Relaxed structures from a DFT study of Si substituting for Ru at the Σ9 (221)[1-10] symmetric tilt grain boundary in CsCl-type RuAl

They can include metastable forms and reference structures, such as a clean host or a free molecule. Learned potentials proposed many of the starting structures, and made any amorphous part.

A bicrystal and its third vector (Al72Ru71Si), relaxed in r2SCAN:
144
Lattice="6.328 6.328 0.0034 -6.328 6.328 0.0034 0 0.0132 24.4443" pbc="T T T"
Ru -4.219 7.876 1.268
Ru 0.003 7.876 1.268
Ru 4.216 7.876 1.268
Al -2.11 6.271 1.666
Al 2.109 6.268 1.664
Al 0.001 12.599 1.67
Ru -4.219 4.906 2.183
Ru -0.001 4.911 2.185
Ru 4.22 4.911 2.189
Al -2.106 3.625 2.646
Al 2.109 3.626 2.645
Al -0.004 9.953 2.65
Ru 0.003 2.118 2.934
Ru -2.113 8.446 2.941
Ru 2.109 8.446 2.93
Al -4.219 7.008 3.683
Al -0.002 7.015 3.686
Al 4.221 7.015 3.686
Ru -2.108 5.637 4.165
Ru 2.109 5.639 4.158
Ru -0.001 11.965 4.168
Al 0.001 4.195 4.639
Al -2.111 10.523 4.646
Al 2.109 10.521 4.635
Ru -2.107 2.823 5.088
Ru 2.109 2.817 5.081
Ru -0.002 9.151 5.091
Al 2.109 7.776 5.543
Al 0.001 1.445 5.559
Al -2.11 7.773 5.566
Ru -4.219 6.326 6.106
Ru -0.007 6.324 6.11
Ru 4.226 6.324 6.11
Al 2.109 4.861 6.643
Al -2.118 4.891 6.675
Al 0.009 11.219 6.678
Ru -0.014 3.517 7.122
Ru -2.096 9.845 7.129
Ru 2.109 9.846 7.113
Al 2.109 2.145 7.542
Al -2.113 2.126 7.552
Al 0.004 8.453 7.555
Ru 2.109 6.97 8.015
Ru 0.02 0.705 8.065
Ru -2.13 7.033 8.072
Al -0.019 5.637 8.544
Al 4.237 5.637 8.548
Al -4.219 5.658 8.547
Ru -2.231 4.229 9.349
Ru 2.109 4.219 9.258
Al 2.109 8.946 9.445
Ru 0.121 10.557 9.352
Al -0.048 2.748 9.566
Al -2.062 9.076 9.573
Ru 0.026 7.747 10.008
Ru 4.193 7.748 10.008
Ru -4.219 7.823 10.011
Al -0.033 0.107 10.521
Al -2.077 6.435 10.528
Al 2.109 6.352 10.535
Si -4.219 4.494 11.028
Ru -0.031 4.798 10.973
Ru 4.249 4.798 10.976
Al 2.109 3.527 12.146
Ru 2.109 8.501 12.131
Ru 0.001 2.116 12.204
Al -4.219 6.973 12.192
Al -0.001 6.962 12.208
Al 4.219 6.962 12.208
Ru -2.111 8.444 12.211
Al -2.062 3.511 12.636
Al -0.047 9.84 12.64
Ru -4.219 4.843 13.359
Ru 0.065 4.819 13.487
Ru 4.154 4.819 13.491
Al -0.003 0.045 13.889
Al -2.107 6.373 13.895
Al 2.109 6.449 13.894
Ru -4.219 7.772 14.402
Ru 0.006 7.773 14.403
Ru 4.212 7.773 14.403
Al -0.012 2.733 14.867
Al -2.098 9.061 14.874
Al 2.109 9.122 14.851
Ru 2.109 4.245 15.156
Ru -2.092 4.24 15.253
Ru -0.017 10.568 15.256
Al -4.219 5.649 15.855
Al -0.003 5.674 15.914
Al 4.221 5.674 15.918
Ru 0.006 0.72 16.387
Ru -2.115 7.048 16.393
Ru 2.109 7.064 16.38
Al -2.107 2.159 16.869
Al 2.109 2.165 16.858
Al -0.003 8.487 16.872
Ru 0.006 3.539 17.324
Ru -2.116 9.867 17.331
Ru 2.109 9.862 17.326
Al -2.11 4.913 17.795
Al 2.109 4.916 17.78
Al 0.001 11.241 17.799
Ru -4.219 6.356 18.319
Ru 0.002 6.357 18.342
Ru 4.216 6.357 18.342
Al 0.001 1.47 18.884
Al -2.11 7.798 18.891
Al 2.109 7.8 18.883
Ru 2.109 2.843 19.349
Ru -2.108 2.842 19.352
Ru -0.001 9.17 19.355
Al 0.002 4.217 19.798
Al -2.111 10.545 19.805
Al 2.109 10.552 19.796
Ru -2.109 5.662 20.279
Ru 2.109 5.663 20.279
Ru -0.001 11.99 20.283
Al -4.219 7.033 20.755
Al 0 7.038 20.766
Al 4.219 7.038 20.766
Ru 0.001 2.141 21.503
Ru -2.111 8.469 21.51
Ru 2.109 8.47 21.499
Al -2.109 3.647 21.793
Al 2.109 3.649 21.793
Al 0 9.975 21.796
Ru -4.219 4.931 22.251
Ru 0 4.932 22.252
Ru 4.218 4.932 22.256
Al -2.11 6.294 22.774
Al 2.109 6.298 22.775
Al 0 12.622 22.777
Ru -4.219 7.899 23.178
Ru -0.001 7.901 23.181
Ru 4.219 7.901 23.181
Al 0 2.827 24.437
Ru -2.109 4.225 24.442
Ru 2.109 4.225 24.444
Al -4.219 5.735 24.44
Al 0 5.735 24.44
Al 4.219 5.735 24.444
Al -2.11 9.155 24.444
Al 2.109 9.157 24.419
Ru 0 10.553 24.445

A bicrystal and its third vector (Al24Ru23Si), relaxed in r2SCAN:
48
Lattice="4.2186 0 0 2.1093 6.328 0.0021 0.0001 0.0081 24.5023" pbc="T T T"
Ru 2.11 4.21 0.007
Al 4.219 5.723 0.004
Ru 2.109 1.547 1.279
Al 2.109 6.265 1.678
Ru 4.219 4.91 2.191
Al 2.109 3.627 2.655
Ru 4.218 2.117 2.934
Al 2.109 0.682 3.696
Ru 2.109 5.636 4.171
Al 4.218 4.188 4.64
Ru 2.108 2.818 5.091
Al 4.218 1.439 5.567
Ru 4.218 6.309 6.117
Al 2.108 4.873 6.676
Ru 4.218 3.521 7.133
Al 2.108 2.109 7.528
Ru 4.218 0.655 8.065
Al 4.218 5.629 8.588
Ru 2.108 4.247 9.394
Al 4.218 2.688 9.455
Ru 2.108 1.477 10.005
Al 4.218 0.123 10.498
Si 4.217 4.496 11.105
Ru 4.218 2.169 12.138
Al 2.109 0.664 12.209
Al 2.109 3.487 12.887
Ru 4.219 4.86 13.425
Al 4.219 0.037 13.934
Ru 2.11 1.423 14.439
Al 4.219 2.779 14.913
Ru 2.11 4.238 15.363
Al 4.219 5.643 15.941
Ru 4.219 0.723 16.426
Al 2.11 2.145 16.926
Ru 4.22 3.525 17.401
Al 2.11 4.916 17.87
Ru 2.11 0.018 18.392
Al 4.22 1.452 18.939
Ru 2.11 2.829 19.417
Al 4.22 4.207 19.863
Ru 2.11 5.651 20.351
Al 2.11 0.697 20.823
Ru 4.22 2.131 21.559
Al 2.11 3.633 21.859
Ru 4.22 4.92 22.32
Al 2.11 6.289 22.841
Ru 2.11 1.56 23.245
Al 4.219 2.823 24.482
